Relaxed structures from a DFT study of interstitial H in amorphous InGaZnO4 (cooled at 270 K/ps)

They can include metastable forms and reference structures, such as a clean host or a free molecule. Learned potentials proposed many of the starting structures, and made any amorphous part.

A periodic cell (Ga24HIn24O96Zn24, charge +1), relaxed in r2SCAN:
169
Lattice="12.9061 0 0 0 12.9061 0 0 0 12.9061" pbc="T T T"
O 4.168 4.361 0.059
Zn 2.789 3.072 0.189
O 2.509 7.222 0.172
Zn 5.55 3.088 0.363
Zn 6.453 7.387 0.41
O 4.221 1.613 0.586
Ga 10.648 10.384 0.743
O 6.288 12.174 0.672
O 10.072 4.197 0.791
O 11.345 12.059 0.826
O 12.123 6.06 1.028
O 7.348 2.783 1.105
In 1.253 5.952 1.204
Zn 10.433 2.303 1.274
O 8.909 10.471 1.33
In 8.02 4.742 1.492
O 11.57 9 1.47
In 3.253 8.533 1.638
O 1.548 10.047 1.603
Zn 0.784 2.22 1.676
O 5.018 7.371 1.701
O 1.786 4.022 1.845
O 9.51 0.797 2.125
O 4.009 12.217 2.192
Zn 11.006 5.219 2.345
O 8.196 7.471 2.294
Ga 4.163 1.258 2.44
Zn 7.706 1.307 2.37
O 11.996 1.73 2.365
In 1.908 12.025 2.424
Ga 8.234 9.278 2.528
Zn 5.965 11.847 2.612
Ga 11.168 12.894 2.564
O 2.181 1.241 2.679
O 1.536 7.457 2.818
O 6.547 10.012 2.911
In 0.134 9.053 2.959
O 4.282 3.031 3.125
O 12.7 11.74 3.084
O 5.935 0.835 3.24
O 6.575 5.196 3.185
Ga 5.119 6.405 3.236
O 9.207 4.962 3.268
Ga 2.813 4.12 3.449
O 3.752 8.894 3.723
O 12.187 4.825 3.826
Zn 5.965 3.475 3.934
O 3.545 5.779 3.93
Ga 7.853 6.554 3.872
O 11.681 7.67 3.915
O 7.765 2.491 4.024
O 9.388 9.742 3.969
Ga 5.517 9.157 4.179
O 6.185 7.448 4.422
O 2.066 12.201 4.549
Ga 9.059 3.644 4.636
O 10.589 12.426 4.553
Zn 1.999 1.421 4.71
O 1.747 3.365 4.713
O 7.524 12.184 4.733
Ga 10.285 8.389 4.845
Ga 12.368 6.278 4.896
In 2.486 7.658 4.893
In 12.546 3.137 4.983
O 0.872 9.266 5.02
Ga 9.137 11.307 4.955
Ga 6.842 1.125 5.141
O 9.073 7.061 5.127
In 12.825 12.196 5.103
O 10.528 2.716 5.177
O 0.165 1.238 5.749
O 5.352 10.256 5.663
Zn 10.03 0.989 5.807
O 5.833 2.774 5.761
O 1.086 6.332 5.793
In 3.644 12.048 5.829
O 5.482 0.101 6.14
O 8.416 4.588 6.09
O 11.341 6.173 6.44
O 11.067 9.161 6.353
Ga 6.698 11.426 6.376
O 2.8 1.132 6.544
O 8.157 1.263 6.525
Ga 0.003 9.623 6.596
O 8.465 10.649 6.589
Ga 9.515 5.943 6.697
Zn 4.52 1.907 6.787
Zn 6.683 4.03 6.985
O 3.286 7.889 6.974
O 12.802 11.41 6.995
O 0.171 3.683 7.058
Ga 1.296 5.135 7.186
O 5.832 5.717 7.155
O 2.921 10.844 7.25
O 10.26 12.879 7.511
In 4.565 9.558 7.641
O 2.983 4.762 7.719
O 8.86 7.363 7.703
In 1.223 1.781 7.797
H 11.429 1.852 7.906
Zn 7.052 6.924 7.888
Zn 11.995 7.213 7.939
In 9.593 9.371 7.896
O 5.953 11.072 8.085
Ga 8.697 0.696 8.192
O 0.401 8.813 8.23
In 4.263 6.391 8.295
O 10.012 4.949 8.485
O 12.114 1.784 8.588
Zn 11.848 4.215 8.631
Zn 2.232 8.472 8.649
O 4.4 2.292 8.656
O 0.242 5.774 8.688
O 5.636 8.089 8.68
In 11.927 12.448 8.697
O 7.061 3.536 8.882
Zn 2.367 11.429 8.991
O 9.521 2.019 9.191
Ga 3.4 3.705 9.219
Ga 8.854 3.699 9.19
O 10.904 8.059 9.243
O 7.306 0.214 9.307
O 10.9 10.722 9.319
O 1.195 12.89 9.257
O 1.753 2.959 9.553
O 8.405 9.55 9.613
O 3.301 9.85 9.593
In 5.953 1.737 9.831
Zn 9.559 6.722 9.759
O 2.783 6.998 9.829
Ga 6.099 11.724 9.778
O 7.593 6.46 9.897
O 4.56 4.915 10.086
In 12.324 9.401 10.224
Zn 10.951 1.945 10.52
In 0.946 6.359 10.549
In 6.865 8.369 10.501
O 11.719 3.791 10.744
Ga 9.592 10.43 10.655
O 4.935 12.893 10.699
O 11.748 0.18 10.84
In 6.679 4.856 10.86
O 8.818 4.052 11.042
O 6.023 10.356 10.984
Zn 0.701 3.378 11.173
Zn 4.225 9.234 11.164
O 0.767 10.757 11.204
In 0.835 0.148 11.435
O 6.42 2.793 11.498
O 10.339 6.368 11.549
O 0.107 7.925 11.492
O 5.161 7.561 11.595
O 8.853 11.775 11.6
In 3.746 6.041 11.84
Ga 10.399 4.591 11.883
O 1.572 4.971 11.908
O 10.719 9.601 11.905
Zn 8.192 2.429 12.197
O 9.975 1.816 12.289
Zn 10.297 12.843 12.312
O 1.126 2.046 12.537
O 7.619 8.672 12.476
Ga 1.825 10.466 12.669
In 7.377 10.71 12.717
In 11.375 7.625 12.786
O 3.609 9.999 12.83
In 4.375 12.47 12.779
O 6.953 5.54 12.861
O 2.161 12.325 12.899

A periodic cell (Ga24HIn24O96Zn24, charge +1), relaxed in HSE06:
169
Lattice="12.9061 0 0 0 12.9061 0 0 0 12.9061" pbc="T T T"
O 4.168 4.367 0.043
Zn 2.796 3.075 0.188
O 2.507 7.175 0.175
Zn 5.561 3.11 0.347
Zn 6.44 7.37 0.397
O 4.237 1.634 0.6
O 6.254 12.135 0.648
Ga 10.633 10.358 0.748
O 10.07 4.199 0.779
O 11.315 12.033 0.832
O 12.136 6.063 1.038
O 7.356 2.793 1.102
Zn 10.426 2.295 1.245
In 1.255 5.926 1.196
O 8.892 10.439 1.321
In 8.023 4.74 1.491
O 11.584 8.989 1.464
In 3.245 8.502 1.631
O 1.534 10.079 1.631
Zn 0.795 2.198 1.66
O 5.012 7.36 1.702
O 1.796 4.017 1.842
O 9.511 0.802 2.133
O 3.992 12.232 2.186
O 11.992 1.734 2.303
Zn 11.012 5.206 2.347
O 8.187 7.479 2.303
Ga 4.166 1.258 2.447
Zn 7.711 1.324 2.383
Ga 11.174 0.006 2.542
Ga 8.215 9.282 2.544
In 1.917 12.017 2.478
Zn 5.933 11.835 2.587
O 2.183 1.23 2.683
O 1.546 7.445 2.8
In 0.145 9.011 2.947
O 6.536 10.014 2.937
O 12.706 11.822 3.096
O 5.941 0.824 3.235
O 4.271 3.018 3.153
O 6.574 5.194 3.186
Ga 5.117 6.403 3.236
O 9.2 4.95 3.255
Ga 2.809 4.117 3.452
O 3.752 8.862 3.719
Zn 5.96 3.474 3.945
O 12.17 4.831 3.854
O 3.545 5.773 3.925
Ga 7.846 6.555 3.867
O 11.682 7.677 3.925
O 7.762 2.49 4.038
O 9.374 9.742 3.979
Ga 5.508 9.146 4.192
O 6.182 7.441 4.418
Ga 9.059 3.645 4.635
O 2.061 12.212 4.581
O 10.576 12.422 4.57
Zn 1.982 1.435 4.715
O 1.725 3.374 4.704
Ga 10.279 8.391 4.845
O 7.527 12.185 4.769
Ga 12.365 6.289 4.907
In 2.487 7.654 4.895
In 12.539 3.164 5.024
O 0.865 9.245 5.01
Ga 9.136 11.302 4.974
O 9.081 7.05 5.109
In 12.795 12.233 5.107
Ga 6.84 1.121 5.15
O 10.529 2.717 5.165
O 5.361 10.231 5.681
Zn 10.018 0.994 5.806
O 0.162 1.26 5.754
O 5.839 2.77 5.771
O 1.088 6.333 5.793
In 3.622 12.078 5.863
O 5.463 0.096 6.129
O 8.433 4.59 6.092
O 11.343 6.186 6.448
O 11.06 9.157 6.353
Ga 6.692 11.415 6.374
O 8.152 1.264 6.534
O 2.791 1.152 6.559
Ga 12.899 9.63 6.58
O 8.466 10.639 6.602
Ga 9.519 5.953 6.693
Zn 4.525 1.905 6.797
Zn 6.691 4.04 6.985
O 3.295 7.896 6.97
O 12.784 11.413 6.974
O 0.171 3.696 7.08
Ga 1.295 5.148 7.197
O 5.832 5.72 7.174
O 2.936 10.845 7.254
O 10.26 12.888 7.525
In 4.572 9.566 7.646
O 2.981 4.781 7.727
O 8.855 7.369 7.685
In 1.22 1.785 7.807
H 11.44 1.84 7.916
Zn 7.048 6.937 7.9
Zn 11.999 7.231 7.947
In 9.588 9.362 7.897
O 5.944 11.093 8.084
Ga 8.703 0.71 8.195
O 0.398 8.834 8.222
In 4.264 6.402 8.29
O 10.013 4.966 8.49
O 12.131 1.754 8.583
Zn 11.848 4.245 8.649
Zn 2.233 8.475 8.628
O 4.429 2.312 8.66
O 0.25 5.793 8.697
O 5.629 8.099 8.68
In 11.922 12.439 8.695
O 7.078 3.547 8.884
Zn 2.372 11.423 8.99
O 9.538 2.04 9.172
Ga 3.415 3.715 9.209
Ga 8.865 3.711 9.19
O 10.897 8.074 9.241
O 7.316 0.229 9.312
O 10.909 10.721 9.333
O 1.191 12.875 9.256
O 1.776 2.951 9.537
O 8.413 9.529 9.616
O 3.298 9.846 9.589
In 5.973 1.752 9.825
Zn 9.56 6.733 9.77
O 2.787 7.002 9.816
Ga 6.105 11.739 9.776
O 7.593 6.474 9.906
O 4.564 4.923 10.084
In 12.323 9.401 10.23
Zn 10.949 1.94 10.518
In 0.971 6.364 10.549
In 6.853 8.376 10.497
O 4.958 0.014 10.694
O 11.722 3.783 10.743
Ga 9.598 10.4 10.658
O 11.763 0.181 10.838
In 6.686 4.866 10.851
O 8.826 4.061 11.037
O 6.018 10.363 10.969
Zn 0.713 3.363 11.157
Zn 4.217 9.227 11.166
O 0.744 10.745 11.239
In 0.846 0.13 11.417
O 6.425 2.812 11.482
O 0.101 7.912 11.469
O 10.357 6.368 11.556
O 5.16 7.545 11.579
O 8.859 11.741 11.601
In 3.753 6.036 11.834
Ga 10.403 4.594 11.878
O 1.568 4.961 11.883
O 10.716 9.577 11.912
Zn 8.194 2.449 12.195
O 9.961 1.796 12.273
Zn 10.304 12.825 12.297
O 1.147 2.027 12.514
O 7.586 8.674 12.462
Ga 1.828 10.471 12.688
In 7.372 10.7 12.704
In 11.401 7.616 12.783
O 3.564 9.901 12.848
O 2.224 12.319 12.821
In 4.383 12.536 12.757
O 6.961 5.522 12.858

A periodic cell (Ga24HIn24O96Zn24, charge -1), relaxed in r2SCAN:
169
Lattice="12.9061 0 0 0 12.9061 0 0 0 12.9061" pbc="T T T"
Zn 2.82 2.925 0.325
O 2.518 7.115 0.255
Zn 6.323 7.377 0.349
Zn 5.529 2.987 0.42
Ga 10.641 10.406 0.716
O 6.089 12.063 0.689
O 4.239 1.5 0.826
O 10.023 4.207 0.847
O 11.336 12.078 0.8
O 12.071 6.06 1.008
O 7.361 2.78 1.075
In 1.189 5.915 1.235
Zn 10.403 2.291 1.281
O 8.887 10.471 1.278
O 11.558 9.018 1.439
In 7.978 4.748 1.496
Zn 0.733 2.15 1.648
O 1.552 10.087 1.636
O 5.013 7.394 1.746
In 3.206 8.491 1.658
O 1.759 3.98 1.834
O 9.495 0.741 2.088
O 8.25 7.486 2.316
Zn 7.742 1.343 2.395
O 11.955 1.699 2.386
Zn 10.949 5.277 2.36
Ga 8.267 9.29 2.517
O 2.099 1.136 2.592
In 1.889 11.957 2.561
Ga 11.143 12.853 2.568
Zn 5.997 11.865 2.661
O 1.458 7.512 2.83
Ga 4.152 1.228 2.854
O 6.579 10.004 2.874
O 4.331 3.159 2.967
In 0.062 9.153 2.991
O 4.025 12.061 2.973
O 12.554 11.559 3.114
O 6.043 0.861 3.239
O 6.569 5.199 3.181
O 9.176 5.025 3.298
Ga 5.104 6.38 3.25
Ga 2.817 4.114 3.432
O 3.735 8.913 3.735
O 12.19 4.89 3.789
Zn 5.96 3.46 3.946
O 3.496 5.808 3.908
Ga 7.857 6.562 3.874
O 11.626 7.709 3.905
O 9.431 9.801 3.937
O 7.803 2.529 4.019
Ga 5.53 9.136 4.113
O 6.173 7.434 4.419
O 1.829 12.081 4.648
O 10.582 12.509 4.592
Zn 1.859 1.365 4.67
O 1.725 3.362 4.658
Ga 9.041 3.696 4.667
O 7.592 12.223 4.734
O 3.743 1.168 4.842
In 12.548 3.168 4.917
Ga 12.339 6.328 4.886
In 2.434 7.691 4.883
Ga 10.248 8.425 4.86
Ga 9.175 11.344 4.968
O 0.812 9.234 5.074
Ga 6.915 1.155 5.211
O 10.537 2.809 5.164
O 9.008 7.138 5.173
In 3.869 11.973 5.236
In 12.714 12.166 5.154
O 5.427 10.267 5.577
O 0.115 1.246 5.672
O 5.878 2.802 5.763
O 1.048 6.365 5.795
Zn 10.137 1.102 5.893
O 8.366 4.656 6.089
O 5.667 0.083 6.254
O 11.292 6.232 6.421
O 11.018 9.206 6.363
Ga 6.749 11.428 6.398
O 8.25 1.426 6.55
Zn 4.422 1.78 6.561
Ga 12.847 9.632 6.637
O 8.497 10.632 6.572
Ga 9.48 5.976 6.718
O 0.146 3.716 6.96
Zn 6.628 4.062 6.993
O 3.239 7.975 6.955
H 2.534 1.447 7.074
O 3.216 11.201 7.054
O 12.786 11.413 7.081
Ga 1.235 5.161 7.181
O 5.779 5.755 7.157
O 10.225 12.861 7.508
In 4.529 9.643 7.561
O 2.936 4.833 7.694
O 8.823 7.368 7.758
In 1.074 1.89 7.934
Zn 7.004 6.94 7.912
In 9.569 9.389 7.93
Zn 11.933 7.166 7.993
O 6.097 10.915 8.097
Ga 8.715 0.752 8.197
In 4.209 6.447 8.295
O 0.342 8.792 8.254
O 4.461 2.356 8.419
Zn 11.757 3.962 8.508
O 10.007 4.919 8.479
Zn 2.182 8.498 8.645
O 12.091 1.948 8.745
O 0.141 5.694 8.677
O 5.561 8.129 8.66
Zn 2.373 11.586 8.672
In 11.874 12.598 8.725
O 7.06 3.601 8.889
Ga 3.431 3.702 9.114
O 7.275 0.216 9.223
Ga 8.853 3.707 9.239
O 10.86 8.076 9.268
O 10.867 10.776 9.331
O 1.142 12.851 9.313
O 9.408 1.988 9.374
O 3.227 9.945 9.454
O 1.827 3.024 9.645
O 8.373 9.558 9.65
In 5.971 1.8 9.677
Ga 6.092 11.731 9.712
Zn 9.495 6.753 9.806
O 2.699 7.021 9.824
O 7.527 6.482 9.921
O 4.544 4.926 10.031
In 12.29 9.446 10.232
Zn 11.026 1.992 10.525
In 0.852 6.305 10.507
In 6.777 8.401 10.479
O 4.921 0.066 10.551
Ga 9.555 10.485 10.658
O 11.707 0.163 10.891
O 11.723 3.842 10.902
In 6.619 4.851 10.882
O 5.927 10.404 10.972
O 8.776 4.108 11.08
Zn 4.108 9.209 11.051
Zn 0.718 3.372 11.225
O 0.07 7.911 11.448
O 0.655 10.752 11.355
In 0.812 0.082 11.454
O 6.373 2.731 11.465
O 5.063 7.522 11.538
O 10.243 6.4 11.602
O 8.772 11.801 11.619
In 3.654 5.96 11.82
Ga 10.376 4.616 11.942
O 1.524 5.011 11.925
O 10.672 9.619 11.89
Zn 8.172 2.43 12.137
O 9.961 1.85 12.301
Zn 10.244 12.874 12.313
O 1.127 1.98 12.546
O 7.505 8.667 12.463
In 4.405 12.658 12.58
Ga 1.848 10.458 12.695
In 7.296 10.696 12.717
O 4.149 4.217 12.838
In 11.361 7.645 12.77
O 3.536 9.789 12.795
O 2.316 12.293 12.818
O 6.876 5.536 12.878

A periodic cell (Ga24HIn24O96Zn24, charge -1), relaxed in HSE06:
169
Lattice="12.9061 0 0 0 12.9061 0 0 0 12.9061" pbc="T T T"
Zn 2.831 2.924 0.338
O 2.526 7.071 0.272
Zn 6.314 7.363 0.34
Zn 5.533 2.99 0.402
Ga 10.621 10.374 0.716
O 6.053 12.025 0.67
O 4.25 1.502 0.833
O 10.022 4.198 0.84
O 11.304 12.043 0.812
O 12.084 6.057 1.013
O 7.363 2.784 1.071
In 1.19 5.897 1.236
Zn 10.4 2.269 1.261
O 8.869 10.442 1.271
O 11.573 9.006 1.429
In 7.978 4.739 1.495
Zn 0.745 2.11 1.634
O 1.558 10.124 1.648
O 5.007 7.395 1.744
In 3.195 8.47 1.653
O 1.762 3.975 1.832
O 9.491 0.735 2.098
O 11.957 1.668 2.333
O 8.242 7.497 2.323
Zn 7.74 1.349 2.399
Zn 10.953 5.259 2.357
Ga 8.246 9.295 2.532
O 2.108 1.102 2.592
In 1.888 11.935 2.64
Zn 5.958 11.852 2.638
Ga 11.141 12.845 2.559
O 1.456 7.523 2.817
Ga 4.15 1.222 2.877
O 6.567 10.006 2.898
O 4.32 3.147 2.983
In 0.065 9.15 2.984
O 4.013 12.053 3.03
O 12.557 11.564 3.134
O 6.04 0.848 3.237
O 6.563 5.203 3.177
Ga 5.099 6.386 3.247
O 9.163 5.015 3.282
Ga 2.813 4.113 3.432
O 3.733 8.884 3.731
O 12.175 4.901 3.812
Zn 5.958 3.459 3.944
O 3.492 5.806 3.894
Ga 7.85 6.564 3.865
O 11.632 7.729 3.916
O 9.415 9.801 3.948
O 7.799 2.528 4.021
Ga 5.517 9.133 4.126
O 6.169 7.434 4.413
O 1.707 3.369 4.645
O 10.576 12.499 4.595
Zn 1.851 1.379 4.683
Ga 9.038 3.697 4.66
O 1.821 12.09 4.7
O 7.599 12.224 4.762
O 3.733 1.177 4.864
Ga 12.337 6.345 4.892
In 2.425 7.699 4.883
Ga 10.24 8.427 4.86
In 12.544 3.196 4.951
Ga 9.175 11.341 4.983
O 10.538 2.815 5.141
O 0.806 9.229 5.072
Ga 6.924 1.154 5.216
O 9.016 7.125 5.154
In 12.699 12.189 5.159
In 3.869 11.997 5.267
O 0.088 1.263 5.638
O 5.423 10.261 5.588
O 5.897 2.809 5.764
O 1.05 6.369 5.791
Zn 10.143 1.105 5.88
O 8.385 4.657 6.089
O 5.67 0.085 6.251
O 11.294 6.244 6.424
O 11.009 9.197 6.367
Ga 6.749 11.424 6.394
O 8.261 1.427 6.545
Zn 4.452 1.791 6.567
Ga 12.833 9.638 6.629
O 8.502 10.63 6.584
Ga 9.485 5.985 6.712
O 0.157 3.726 6.977
Zn 6.64 4.082 6.988
O 3.248 7.987 6.951
H 2.486 1.424 7.081
O 3.238 11.213 7.069
O 12.755 11.415 7.066
Ga 1.237 5.176 7.187
O 5.778 5.766 7.174
O 10.235 12.88 7.519
In 4.535 9.654 7.569
O 2.935 4.852 7.704
O 8.82 7.372 7.74
Zn 7.001 6.956 7.926
In 9.565 9.38 7.931
In 1.077 1.906 7.968
Zn 11.934 7.176 8.001
O 6.098 10.928 8.094
Ga 8.726 0.769 8.192
In 4.21 6.46 8.293
O 0.338 8.811 8.251
O 4.462 2.362 8.426
Zn 11.763 3.97 8.528
O 10.012 4.928 8.484
Zn 2.181 8.504 8.623
O 0.152 5.712 8.682
O 5.555 8.14 8.665
Zn 2.384 11.588 8.684
In 11.872 12.597 8.726
O 12.101 1.947 8.75
O 7.068 3.612 8.887
Ga 3.44 3.716 9.111
O 7.285 0.234 9.214
Ga 8.856 3.723 9.239
O 10.853 8.087 9.266
O 10.871 10.775 9.343
O 1.133 12.843 9.309
O 9.414 2.01 9.359
O 3.225 9.943 9.45
O 1.843 3.033 9.645
O 8.377 9.539 9.649
In 5.987 1.815 9.662
Ga 6.11 11.742 9.705
Zn 9.498 6.761 9.82
O 2.706 7.032 9.81
O 7.528 6.493 9.93
O 4.548 4.934 10.032
In 12.287 9.449 10.236
O 4.954 0.088 10.54
Zn 11.017 1.986 10.527
In 0.879 6.317 10.498
In 6.768 8.406 10.479
Ga 9.559 10.457 10.658
O 11.72 0.165 10.889
O 11.723 3.829 10.913
In 6.623 4.861 10.877
O 5.931 10.412 10.957
O 8.781 4.117 11.078
Zn 4.1 9.199 11.052
Zn 0.727 3.37 11.232
In 0.82 0.073 11.431
O 6.376 2.746 11.444
O 0.065 7.903 11.424
O 0.636 10.745 11.377
O 5.06 7.505 11.526
O 10.262 6.397 11.612
O 8.776 11.768 11.62
In 3.66 5.949 11.823
Ga 10.379 4.615 11.942
O 1.527 5.016 11.902
O 10.667 9.594 11.893
Zn 8.171 2.447 12.134
O 9.945 1.825 12.292
Zn 10.252 12.853 12.304
O 1.143 1.965 12.534
O 7.475 8.672 12.451
In 4.424 12.707 12.547
Ga 1.853 10.478 12.701
In 7.291 10.691 12.706
O 2.371 12.29 12.707
O 4.151 4.216 12.827
In 11.39 7.634 12.765
O 3.493 9.723 12.796
O 6.888 5.523 12.875

A periodic cell (Ga24HIn24O96Zn24, charge +1), relaxed in r2SCAN:
169
Lattice="12.9061 0 0 0 12.9061 0 0 0 12.9061" pbc="T T T"
O 2.122 12.308 0.094
Zn 2.83 3.017 0.155
O 2.519 7.274 0.245
Zn 5.55 3.123 0.395
Zn 6.419 7.368 0.386
O 4.263 1.582 0.55
O 6.308 12.147 0.662
O 10.025 4.279 0.823
Ga 10.675 10.459 0.77
O 11.278 12.175 0.812
O 12.115 6.158 1.014
O 7.348 2.809 1.132
In 1.236 5.968 1.198
Zn 10.426 2.408 1.309
O 8.919 10.452 1.329
In 8.017 4.781 1.531
O 11.63 9.08 1.461
Zn 0.835 2.231 1.682
O 5.051 7.428 1.736
In 3.267 8.554 1.707
O 1.578 10.027 1.69
O 1.833 4.045 1.78
O 4.047 12.197 2.173
O 9.565 0.952 2.266
Zn 10.957 5.378 2.329
Ga 4.224 1.24 2.412
Zn 7.709 1.337 2.399
O 8.227 7.461 2.374
In 1.942 12.081 2.393
O 12.025 1.954 2.501
Ga 11.192 0.102 2.606
Ga 8.281 9.273 2.573
Zn 5.98 11.818 2.591
O 2.264 1.276 2.656
O 1.56 7.436 2.922
O 4.399 3.054 2.976
In 0.135 9.006 2.989
O 6.598 10.024 2.994
O 12.762 12.007 2.96
O 6.614 5.202 3.194
Ga 5.19 6.411 3.222
O 5.97 0.786 3.263
Ga 2.887 4.056 3.345
O 9.238 4.989 3.316
O 12.252 4.917 3.677
O 3.765 8.856 3.798
Zn 5.987 3.497 3.947
O 3.638 5.699 3.907
O 11.684 7.655 3.931
O 7.759 2.502 4.047
Ga 7.889 6.532 3.963
O 9.463 9.768 3.969
Ga 5.542 9.147 4.226
In 12.541 3.088 4.543
O 6.183 7.431 4.472
O 2.141 12.246 4.539
O 1.789 3.293 4.558
O 10.62 12.403 4.58
Zn 2.03 1.393 4.743
Ga 9.057 3.643 4.664
Ga 12.392 6.245 4.9
In 2.661 7.409 4.877
Ga 10.312 8.393 4.88
O 7.614 12.258 4.907
O 0.473 9.792 4.962
Ga 9.191 11.276 5.049
In 12.895 11.944 5.024
Ga 6.843 1.151 5.2
O 9.025 7.165 5.228
O 10.552 2.802 5.328
O 0.013 1.144 5.388
O 5.755 2.774 5.745
O 5.328 10.281 5.681
Zn 10.005 0.995 5.795
O 1.096 6.395 5.797
O 8.263 4.718 5.932
In 3.669 12.015 5.859
O 5.482 0.115 6.2
H 12.736 1.317 6.354
O 11.289 6.264 6.373
O 10.99 9.214 6.407
Ga 6.703 11.402 6.411
O 2.733 1.098 6.613
O 8.138 1.527 6.571
O 0.086 3.771 6.573
O 8.383 10.464 6.558
Ga 9.5 5.892 6.693
Ga 12.77 9.725 6.718
Zn 4.465 1.912 6.792
O 3.304 7.864 6.95
Zn 6.703 3.973 6.98
Ga 1.203 5.068 7.148
O 12.782 11.534 7.087
O 5.81 5.649 7.181
O 2.943 10.854 7.317
O 9.997 12.723 7.416
Zn 11.457 3.378 7.624
O 2.923 4.723 7.691
In 4.563 9.533 7.663
O 8.881 7.228 7.832
Zn 7.046 6.829 7.928
In 9.527 9.3 7.908
O 12.382 1.607 8.017
Zn 11.928 7.096 7.991
O 10.031 4.59 8.13
O 5.976 11.034 8.12
Ga 8.623 0.769 8.181
O 0.389 8.828 8.237
In 1.551 1.603 8.261
In 4.233 6.364 8.27
O 0.226 5.733 8.593
Zn 2.198 8.392 8.633
In 11.711 12.601 8.602
O 4.264 2.26 8.684
O 5.637 8.051 8.662
O 7.072 3.458 8.877
Zn 2.468 11.373 9.108
O 9.653 1.964 9.187
Ga 8.879 3.634 9.176
Ga 3.398 3.784 9.245
O 7.249 0.264 9.3
O 10.912 8.078 9.258
O 10.902 10.765 9.323
O 3.298 9.734 9.61
O 1.477 12.871 9.554
O 1.786 3.065 9.742
O 8.445 9.427 9.684
In 5.868 1.749 9.849
O 2.734 6.913 9.815
Ga 6.093 11.739 9.794
Zn 9.455 6.947 9.906
O 7.543 6.457 9.95
O 4.594 4.943 10.065
In 12.351 9.44 10.193
In 0.831 6.256 10.444
In 6.781 8.369 10.506
Zn 10.955 2.082 10.643
Ga 9.612 10.429 10.647
O 4.898 12.877 10.701
O 11.745 0.299 10.758
In 6.669 4.837 10.883
O 11.713 3.809 11.031
O 8.833 4.066 11.002
O 6.008 10.361 10.992
Zn 4.187 9.229 11.22
Zn 0.659 3.428 11.324
O 0.714 10.743 11.324
O 0.104 7.891 11.401
In 0.775 0.108 11.547
O 6.412 2.787 11.508
O 8.819 11.775 11.549
O 10.232 6.465 11.623
O 5.106 7.556 11.62
In 3.648 6.062 11.808
Ga 10.359 4.685 11.925
O 10.74 9.661 11.926
O 1.544 5.065 11.951
Zn 8.169 2.446 12.22
Zn 10.253 12.861 12.234
O 9.93 1.82 12.369
O 7.589 8.645 12.469
O 1.126 2.023 12.598
In 7.395 10.68 12.716
In 11.413 7.713 12.754
Ga 1.803 10.445 12.752
In 4.374 12.421 12.786
O 4.157 4.347 12.864
O 6.928 5.52 12.884
O 3.615 10.048 12.861
